Relaxed structures from a DFT study of Al(N(CH3)2)2Cp adsorbed on Al-terminated θ-CuAl2(001)

They can include metastable forms and reference structures, such as a clean host or a free molecule. Learned potentials proposed many of the starting structures, and made any amorphous part.

A slab (Al81C9Cu30H17N2), relaxed in rev-vdW-DF2 with the first 60 atoms held:
139
Lattice="13.5152 0 0 0 13.5152 0 0 0 27.5" pbc="T T F"
Al 2.275 0.068 6
Al 5.474 0.428 6
Al 13.447 2.275 6
Al 3.131 2.635 6
Al 7.681 2.771 6
Al 10.88 3.131 6
Al 5.338 4.978 6
Al 8.537 5.338 6
Al 13.087 5.474 6
Al 2.771 5.834 6
Al 10.744 7.681 6
Al 0.428 8.041 6
Al 4.978 8.177 6
Al 8.177 8.537 6
Al 2.635 10.384 6
Al 5.834 10.744 6
Al 10.384 10.88 6
Al 0.068 11.24 6
Al 8.041 13.087 6
Al 11.24 13.447 6
Cu 0 0 7.218
Cu 9.461 1.352 7.218
Cu 5.406 2.703 7.218
Cu 1.352 4.055 7.218
Cu 10.812 5.406 7.218
Cu 6.758 6.758 7.218
Cu 2.703 8.109 7.218
Cu 12.164 9.461 7.218
Cu 8.109 10.812 7.218
Cu 4.055 12.164 7.218
Al 3.987 0.924 8.435
Al 7.186 1.284 8.435
Al 11.736 1.419 8.435
Al 1.419 1.779 8.435
Al 9.393 3.627 8.435
Al 12.591 3.987 8.435
Al 3.627 4.122 8.435
Al 6.826 4.482 8.435
Al 1.284 6.33 8.435
Al 4.482 6.69 8.435
Al 9.033 6.826 8.435
Al 12.232 7.186 8.435
Al 6.69 9.033 8.435
Al 9.889 9.393 8.435
Al 0.924 9.529 8.435
Al 4.122 9.889 8.435
Al 12.096 11.736 8.435
Al 1.779 12.096 8.435
Al 6.33 12.232 8.435
Al 9.529 12.591 8.435
Cu 0 0 9.653
Cu 9.461 1.352 9.653
Cu 5.406 2.703 9.653
Cu 1.352 4.055 9.653
Cu 10.812 5.406 9.653
Cu 6.758 6.758 9.653
Cu 2.703 8.109 9.653
Cu 12.164 9.461 9.653
Cu 8.109 10.812 9.653
Cu 4.055 12.164 9.653
Al 4.991 8.227 10.746
Al 7.995 13.124 10.749
Al 2.296 0.122 10.785
Al 13.444 2.288 10.788
Al 3.166 2.648 10.848
Al 10.913 3.137 10.814
Al 8.496 5.279 10.755
Al 13.094 5.503 10.785
Al 2.867 5.806 10.85
Al 10.733 7.686 10.804
Al 0.418 8.042 10.813
Al 8.212 8.529 10.794
Al 2.619 10.4 10.806
Al 5.834 10.754 10.819
Al 10.393 10.898 10.813
Al 0.084 11.233 10.815
Al 11.238 13.439 10.81
Al 5.443 0.468 10.867
Al 7.639 2.734 10.873
Al 5.377 4.913 11.009
Cu 9.534 1.398 12.114
Cu 1.361 4.085 12.092
Cu 10.823 5.405 12.099
Cu 6.771 6.798 12.073
Cu 2.688 8.104 12.115
Cu 12.158 9.478 12.127
Cu 8.128 10.81 12.105
Cu 4.081 12.174 12.13
Cu 0.005 13.502 12.098
Cu 5.479 2.622 12.417
Al 9.206 3.747 12.947
Al 6.446 12.437 12.941
Al 1.455 1.78 13
Al 1.149 6.364 13.016
Al 6.651 9.079 13.049
Al 11.823 1.487 13.081
Al 12.606 3.982 13.086
Al 9.031 6.804 13.081
Al 4.542 6.853 13.083
Al 12.196 7.204 13.114
Al 9.859 9.307 13.072
Al 0.933 9.584 13.093
Al 4.148 9.876 13.073
Al 12.035 11.77 13.081
Al 1.783 12.068 13.068
Al 9.544 12.607 13.056
Al 3.555 4.066 13.195
Al 3.856 0.786 13.329
Al 7.518 1.309 13.403
Al 6.772 4.732 13.435
Al 5.542 2.223 15.028
C 3.76 4.631 15.19
C 3.991 6.107 15.304
H 5.231 12.466 15.343
N 4.207 0.823 15.36
N 7.368 1.581 15.426
C 6.104 5.098 15.396
C 5.341 6.356 15.448
H 3.199 6.851 15.421
H 8.195 3.546 15.541
H 5.783 7.343 15.601
H 2.744 2.344 15.72
H 2.824 4.323 15.68
H 7.105 12.99 15.676
C 5.061 4.005 15.785
H 3.552 12.394 15.899
C 4.474 13.001 15.93
H 7.013 5.127 16.014
H 2.203 0.693 16.082
C 3.066 1.381 16.13
H 9.289 2.245 16.053
C 8.24 2.59 16.073
H 8.672 0.104 16.215
C 7.59 0.321 16.173
H 4.961 3.983 16.896
H 4.808 13.072 16.98
H 7.944 2.748 17.126
H 7.215 0.403 17.209
H 3.348 1.52 17.189

A slab (Al81C9Cu30H17N2), relaxed in rev-vdW-DF2 with the first 60 atoms held:
139
Lattice="13.5152 0 0 0 13.5152 0 0 0 27.5" pbc="T T F"
Al 2.275 0.068 6
Al 5.474 0.428 6
Al 13.447 2.275 6
Al 3.131 2.635 6
Al 7.681 2.771 6
Al 10.88 3.131 6
Al 5.338 4.978 6
Al 8.537 5.338 6
Al 13.087 5.474 6
Al 2.771 5.834 6
Al 10.744 7.681 6
Al 0.428 8.041 6
Al 4.978 8.177 6
Al 8.177 8.537 6
Al 2.635 10.384 6
Al 5.834 10.744 6
Al 10.384 10.88 6
Al 0.068 11.24 6
Al 8.041 13.087 6
Al 11.24 13.447 6
Cu 0 0 7.218
Cu 9.461 1.352 7.218
Cu 5.406 2.703 7.218
Cu 1.352 4.055 7.218
Cu 10.812 5.406 7.218
Cu 6.758 6.758 7.218
Cu 2.703 8.109 7.218
Cu 12.164 9.461 7.218
Cu 8.109 10.812 7.218
Cu 4.055 12.164 7.218
Al 3.987 0.924 8.435
Al 7.186 1.284 8.435
Al 11.736 1.419 8.435
Al 1.419 1.779 8.435
Al 9.393 3.627 8.435
Al 12.591 3.987 8.435
Al 3.627 4.122 8.435
Al 6.826 4.482 8.435
Al 1.284 6.33 8.435
Al 4.482 6.69 8.435
Al 9.033 6.826 8.435
Al 12.232 7.186 8.435
Al 6.69 9.033 8.435
Al 9.889 9.393 8.435
Al 0.924 9.529 8.435
Al 4.122 9.889 8.435
Al 12.096 11.736 8.435
Al 1.779 12.096 8.435
Al 6.33 12.232 8.435
Al 9.529 12.591 8.435
Cu 0 0 9.653
Cu 9.461 1.352 9.653
Cu 5.406 2.703 9.653
Cu 1.352 4.055 9.653
Cu 10.812 5.406 9.653
Cu 6.758 6.758 9.653
Cu 2.703 8.109 9.653
Cu 12.164 9.461 9.653
Cu 8.109 10.812 9.653
Cu 4.055 12.164 9.653
Al 2.276 0.058 10.835
Al 5.482 0.415 10.805
Al 13.431 2.274 10.809
Al 3.12 2.602 10.809
Al 7.681 2.783 10.815
Al 10.897 3.119 10.815
Al 5.323 4.984 10.806
Al 8.521 5.321 10.808
Al 13.09 5.497 10.793
Al 2.8 5.834 10.808
Al 10.697 7.695 10.786
Al 0.429 8.041 10.798
Al 4.967 8.195 10.81
Al 8.163 8.537 10.831
Al 5.807 10.708 10.787
Al 10.383 10.896 10.801
Al 0.119 11.206 10.799
Al 8.021 13.095 10.798
Al 11.229 13.428 10.8
Al 2.658 10.363 10.874
Cu 9.459 1.353 12.123
Cu 5.402 2.697 12.121
Cu 1.358 4.031 12.12
Cu 10.792 5.384 12.113
Cu 6.76 6.765 12.117
Cu 12.166 9.463 12.117
Cu 8.094 10.805 12.109
Cu 4.038 12.132 12.128
Cu 13.508 13.498 12.112
Cu 2.692 8.15 12.201
Al 1.205 6.297 13.015
Al 12.213 7.139 13.03
Al 6.527 9.078 13.03
Al 11.994 11.767 13.021
Al 1.669 11.903 13.006
Al 6.334 12.272 13.026
Al 3.941 0.924 13.077
Al 7.169 1.234 13.087
Al 11.749 1.448 13.085
Al 1.452 1.738 13.093
Al 9.318 3.638 13.077
Al 12.58 3.936 13.083
Al 3.647 4.173 13.078
Al 6.838 4.486 13.092
Al 4.49 6.657 13.079
Al 9.048 6.874 13.079
Al 9.862 9.361 13.077
Al 9.511 12.587 13.1
Al 0.729 9.125 13.392
Al 4.052 9.949 13.376
N 0.674 9.238 15.412
N 3.737 10.225 15.381
Al 1.855 10.801 15.405
H 4.291 12.291 15.376
H 12.521 10.586 15.455
H 12.096 8.857 15.6
H 1.927 7.53 15.698
H 3.765 8.108 15.669
H 5.639 11.152 15.653
C 12.834 9.626 15.892
C 4.573 11.351 15.873
H 0.22 7.281 16.1
C 1.049 8.007 16.149
H 5.264 8.941 16.116
C 4.163 9.019 16.134
H 13.414 13.429 16.108
H 2.465 12.873 16.629
C 1.636 12.197 16.887
C 0.279 12.751 16.872
H 12.838 9.735 16.986
H 4.467 11.473 16.964
H 1.256 8.234 17.209
H 3.831 9.064 17.186
C 13.109 12.261 17.959
C 1.711 11.397 18.118
H 12.065 12.458 18.196
H 2.604 10.899 18.494
C 0.473 11.417 18.723
H 0.199 10.883 19.632

A slab (Al81C9Cu30H17N2), relaxed in rev-vdW-DF2 with the first 60 atoms held:
139
Lattice="13.5152 0 0 0 13.5152 0 0 0 27.5" pbc="T T F"
Al 2.275 0.068 6
Al 5.474 0.428 6
Al 13.447 2.275 6
Al 3.131 2.635 6
Al 7.681 2.771 6
Al 10.88 3.131 6
Al 5.338 4.978 6
Al 8.537 5.338 6
Al 13.087 5.474 6
Al 2.771 5.834 6
Al 10.744 7.681 6
Al 0.428 8.041 6
Al 4.978 8.177 6
Al 8.177 8.537 6
Al 2.635 10.384 6
Al 5.834 10.744 6
Al 10.384 10.88 6
Al 0.068 11.24 6
Al 8.041 13.087 6
Al 11.24 13.447 6
Cu 0 0 7.218
Cu 9.461 1.352 7.218
Cu 5.406 2.703 7.218
Cu 1.352 4.055 7.218
Cu 10.812 5.406 7.218
Cu 6.758 6.758 7.218
Cu 2.703 8.109 7.218
Cu 12.164 9.461 7.218
Cu 8.109 10.812 7.218
Cu 4.055 12.164 7.218
Al 3.987 0.924 8.435
Al 7.186 1.284 8.435
Al 11.736 1.419 8.435
Al 1.419 1.779 8.435
Al 9.393 3.627 8.435
Al 12.591 3.987 8.435
Al 3.627 4.122 8.435
Al 6.826 4.482 8.435
Al 1.284 6.33 8.435
Al 4.482 6.69 8.435
Al 9.033 6.826 8.435
Al 12.232 7.186 8.435
Al 6.69 9.033 8.435
Al 9.889 9.393 8.435
Al 0.924 9.529 8.435
Al 4.122 9.889 8.435
Al 12.096 11.736 8.435
Al 1.779 12.096 8.435
Al 6.33 12.232 8.435
Al 9.529 12.591 8.435
Cu 0 0 9.653
Cu 9.461 1.352 9.653
Cu 5.406 2.703 9.653
Cu 1.352 4.055 9.653
Cu 10.812 5.406 9.653
Cu 6.758 6.758 9.653
Cu 2.703 8.109 9.653
Cu 12.164 9.461 9.653
Cu 8.109 10.812 9.653
Cu 4.055 12.164 9.653
Al 5.534 0.419 10.741
Al 2.285 0.085 10.789
Al 3.116 2.619 10.801
Al 5.287 5.011 10.769
Al 8.519 5.286 10.776
Al 13.088 5.481 10.778
Al 2.768 5.84 10.803
Al 10.708 7.7 10.791
Al 0.42 8.017 10.813
Al 4.973 8.207 10.806
Al 8.187 8.55 10.811
Al 2.615 10.387 10.807
Al 5.834 10.736 10.819
Al 10.399 10.93 10.789
Al 0.091 11.236 10.79
Al 11.223 13.472 10.825
Al 13.378 2.295 10.889
Al 7.681 2.718 10.89
Al 10.871 3.093 10.948
Al 8.092 13.1 10.859
Cu 0.022 0.014 12.1
Cu 5.351 2.765 12.099
Cu 1.341 4.037 12.097
Cu 10.8 5.429 12.085
Cu 6.741 6.8 12.096
Cu 2.684 8.114 12.13
Cu 12.169 9.452 12.107
Cu 8.107 10.84 12.132
Cu 4.056 12.146 12.095
Cu 9.349 1.325 12.405
Al 6.37 12.459 12.929
Al 1.556 1.736 13.041
Al 6.826 4.546 12.995
Al 12.049 11.755 12.985
Al 4.02 0.893 13.063
Al 9.305 3.772 13.111
Al 3.589 4.199 13.081
Al 1.244 6.33 13.073
Al 4.464 6.664 13.078
Al 9.024 6.868 13.068
Al 12.258 7.183 13.061
Al 6.644 9.063 13.086
Al 9.88 9.359 13.077
Al 0.935 9.613 13.077
Al 4.159 9.876 13.085
Al 1.793 12.089 13.092
Al 11.713 1.202 13.246
Al 12.659 4.229 13.177
Al 9.535 12.433 13.336
Al 6.927 1.5 13.388
Al 9.071 1.106 15.031
C 11.903 1.998 15.121
C 12.445 3.469 15.051
N 7.211 1.667 15.404
H 7.325 11.838 15.357
N 9.287 12.678 15.352
H 13.462 3.575 15.476
H 12.645 1.36 15.634
H 7.839 3.705 15.566
H 11.376 12.997 15.725
H 6.115 13.365 15.665
C 11.442 4.269 15.795
H 6.111 3.423 15.904
H 11.538 5.348 15.943
H 8.604 10.747 15.913
C 8.255 11.795 15.937
C 10.567 2.067 15.959
C 7.129 3.01 16.029
H 10.81 11.335 16.006
C 10.538 12.401 16.105
C 6.255 0.82 16.155
H 5.269 1.318 16.19
C 10.414 3.528 16.255
H 10.683 1.523 16.921
H 9.601 3.937 16.855
H 8.043 12.065 16.987
H 7.345 2.945 17.11
H 6.596 0.661 17.193
H 10.399 12.629 17.177

A slab (Al81C9Cu30H17N2), relaxed in rev-vdW-DF2 with the first 60 atoms held:
139
Lattice="13.5152 0 0 0 13.5152 0 0 0 27.5" pbc="T T F"
Al 2.275 0.068 6
Al 5.474 0.428 6
Al 13.447 2.275 6
Al 3.131 2.635 6
Al 7.681 2.771 6
Al 10.88 3.131 6
Al 5.338 4.978 6
Al 8.537 5.338 6
Al 13.087 5.474 6
Al 2.771 5.834 6
Al 10.744 7.681 6
Al 0.428 8.041 6
Al 4.978 8.177 6
Al 8.177 8.537 6
Al 2.635 10.384 6
Al 5.834 10.744 6
Al 10.384 10.88 6
Al 0.068 11.24 6
Al 8.041 13.087 6
Al 11.24 13.447 6
Cu 0 0 7.218
Cu 9.461 1.352 7.218
Cu 5.406 2.703 7.218
Cu 1.352 4.055 7.218
Cu 10.812 5.406 7.218
Cu 6.758 6.758 7.218
Cu 2.703 8.109 7.218
Cu 12.164 9.461 7.218
Cu 8.109 10.812 7.218
Cu 4.055 12.164 7.218
Al 3.987 0.924 8.435
Al 7.186 1.284 8.435
Al 11.736 1.419 8.435
Al 1.419 1.779 8.435
Al 9.393 3.627 8.435
Al 12.591 3.987 8.435
Al 3.627 4.122 8.435
Al 6.826 4.482 8.435
Al 1.284 6.33 8.435
Al 4.482 6.69 8.435
Al 9.033 6.826 8.435
Al 12.232 7.186 8.435
Al 6.69 9.033 8.435
Al 9.889 9.393 8.435
Al 0.924 9.529 8.435
Al 4.122 9.889 8.435
Al 12.096 11.736 8.435
Al 1.779 12.096 8.435
Al 6.33 12.232 8.435
Al 9.529 12.591 8.435
Cu 0 0 9.653
Cu 9.461 1.352 9.653
Cu 5.406 2.703 9.653
Cu 1.352 4.055 9.653
Cu 10.812 5.406 9.653
Cu 6.758 6.758 9.653
Cu 2.703 8.109 9.653
Cu 12.164 9.461 9.653
Cu 8.109 10.812 9.653
Cu 4.055 12.164 9.653
Al 2.289 0.075 10.805
Al 5.511 0.4 10.788
Al 13.436 2.274 10.815
Al 3.123 2.613 10.797
Al 7.682 2.756 10.831
Al 10.898 3.114 10.808
Al 5.322 4.976 10.802
Al 8.523 5.29 10.785
Al 13.099 5.491 10.815
Al 2.789 5.823 10.8
Al 10.722 7.683 10.791
Al 0.429 8.024 10.809
Al 5.012 8.231 10.805
Al 8.178 8.537 10.796
Al 2.648 10.385 10.836
Al 10.385 10.91 10.807
Al 0.104 11.23 10.806
Al 8.024 13.076 10.81
Al 11.235 13.432 10.806
Al 5.855 10.767 10.881
Cu 9.456 1.354 12.117
Cu 5.415 2.687 12.108
Cu 1.35 4.053 12.123
Cu 10.834 5.385 12.112
Cu 6.753 6.758 12.117
Cu 2.72 8.104 12.113
Cu 12.187 9.467 12.117
Cu 4.09 12.148 12.13
Cu 0.008 13.511 12.121
Cu 8.072 10.8 12.198
Al 3.948 0.927 13.03
Al 7.143 1.123 13.029
Al 4.447 6.581 13.015
Al 9.077 6.805 13.029
Al 9.921 9.309 13.008
Al 4.301 9.785 13.025
Al 11.734 1.43 13.093
Al 1.472 1.763 13.086
Al 9.347 3.64 13.08
Al 12.58 3.911 13.077
Al 3.63 4.096 13.102
Al 6.86 4.454 13.076
Al 1.252 6.345 13.085
Al 12.28 7.175 13.082
Al 0.963 9.566 13.084
Al 12.047 11.756 13.078
Al 1.783 12.052 13.078
Al 9.563 12.599 13.079
Al 7.085 8.842 13.383
Al 6.279 12.163 13.377
H 5.654 7.12 15.432
N 6.993 8.793 15.403
Al 5.423 9.994 15.42
N 6.004 11.855 15.379
H 3.929 12.382 15.401
H 5.061 0.245 15.59
H 8.715 10.031 15.643
H 7.369 6.705 15.653
H 8.119 11.868 15.701
C 6.594 7.452 15.902
C 4.875 12.701 15.858
H 8.951 8.333 16.092
C 8.233 9.169 16.122
C 7.205 12.286 16.14
H 7.293 13.385 16.096
H 2.166 10.074 16.3
H 4.141 8.31 16.704
H 6.455 7.467 16.996
C 4.22 9.377 16.96
C 2.979 10.152 17.022
H 4.781 12.627 16.952
H 8.022 9.414 17.177
H 7.13 11.981 17.198
C 3.037 10.989 18.111
C 4.981 9.777 18.153
H 2.281 11.719 18.396
H 5.927 9.342 18.475
C 4.277 10.767 18.803
H 4.602 11.297 19.698
